Relaxed surfaces of V8C7 (P4332)

Miller indices refer to the conventional cell with roughly a = 8.2 Å. A slab's termination, or an adsorbate's site, needn't be the most stable one. Unless it was free, the lattice is the bulk crystal's, which may come from another functional.

A (100) slab (56 C and 64 V atoms), relaxed in PBEsol:
120
Lattice="8.2408 0 0 0 8.2408 0 0 0 29.288" pbc="T T F"
C 1.061 3.06 7.344
C 5.133 3.059 7.349
C 5.119 7.263 7.347
C 7.215 1.056 7.399
C 3.098 5.149 7.362
C 7.219 5.147 7.358
C 1.074 7.259 7.375
V 7.211 3.133 7.526
V 3.097 3.23 7.536
V 3.109 7.069 7.548
V 7.208 7.189 7.544
V 0.883 1.068 7.57
V 5.307 1.057 7.579
V 0.986 5.123 7.556
V 5.208 5.127 7.564
V 1.056 7.222 9.396
C 1.019 1.033 9.496
C 5.16 1.039 9.487
V 1.137 3.08 9.462
C 3.089 3.075 9.471
V 5.041 3.069 9.485
C 1.018 5.144 9.491
C 5.176 5.126 9.469
V 3.07 5.172 9.545
V 7.241 5.264 9.521
C 3.085 7.206 9.488
V 5.142 7.219 9.484
C 7.232 7.203 9.515
V 7.228 0.901 9.558
V 3.071 0.995 9.626
V 5.174 5.104 11.391
C 3.058 1.001 11.541
V 5.178 1.057 11.519
V 0.981 1.176 11.528
C 0.999 3.092 11.52
V 1.004 5.007 11.503
C 7.216 1.028 11.551
V 3.116 3.116 11.571
C 5.16 3.099 11.554
C 7.208 5.147 11.554
C 3.089 5.156 11.563
V 3.232 7.165 11.564
C 5.152 7.18 11.578
V 7.069 7.184 11.59
V 7.162 3.113 11.727
V 3.044 1.008 13.451
C 1.036 1.025 13.612
C 5.115 1.029 13.644
V 7.231 1.008 13.6
V 5.1 2.934 13.639
V 1.058 3.065 13.647
C 3.098 3.089 13.619
C 7.177 3.123 13.625
C 1.031 5.179 13.583
V 2.938 5.172 13.572
V 7.366 5.194 13.598
C 3.093 7.211 13.608
C 7.208 7.203 13.604
V 5.126 7.366 13.66
V 1.05 7.255 13.758
V 7.19 3.135 15.53
V 3.115 3.246 15.628
C 3.126 5.15 15.644
V 3.141 7.055 15.649
V 7.183 7.185 15.641
V 0.875 1.074 15.69
V 5.303 1.052 15.716
C 7.209 1.059 15.706
C 1.033 3.082 15.684
C 5.148 3.091 15.68
V 1.01 5.128 15.688
C 7.204 5.145 15.676
C 1.064 7.244 15.663
C 5.143 7.209 15.669
V 5.197 5.129 15.837
V 1.078 7.233 17.561
C 1.032 1.026 17.734
C 5.151 1.036 17.725
V 5.009 3.045 17.724
V 1.172 3.064 17.698
C 3.089 3.059 17.71
C 1.024 5.148 17.737
C 5.183 5.121 17.747
C 3.081 7.219 17.734
V 5.125 7.237 17.717
V 7.237 0.886 17.785
V 3.063 5.178 17.769
V 7.26 5.296 17.76
C 7.242 7.212 17.768
V 3.067 0.983 17.897
V 5.17 1.051 19.743
V 1.012 5.022 19.73
V 5.17 5.115 19.662
C 3.065 1.006 19.819
C 7.223 1.024 19.797
V 1 1.144 19.767
C 1.009 3.082 19.773
V 3.099 3.098 19.804
C 5.156 3.086 19.8
C 3.081 5.16 19.801
C 7.221 5.154 19.792
V 3.199 7.189 19.803
C 5.151 7.196 19.817
V 7.103 7.2 19.826
V 7.185 3.101 19.892
V 3.033 1.006 21.724
V 7.255 1.003 21.732
V 5.132 2.949 21.74
V 1.033 3.069 21.744
V 2.934 5.177 21.709
V 7.358 5.188 21.718
V 1.03 7.253 21.762
V 5.144 7.351 21.752
C 1.022 1.026 21.93
C 5.143 1.029 21.926
C 3.122 3.142 21.941
C 7.167 3.139 21.913
C 1.026 5.177 21.889
C 3.108 7.179 21.939
C 7.18 7.181 21.944
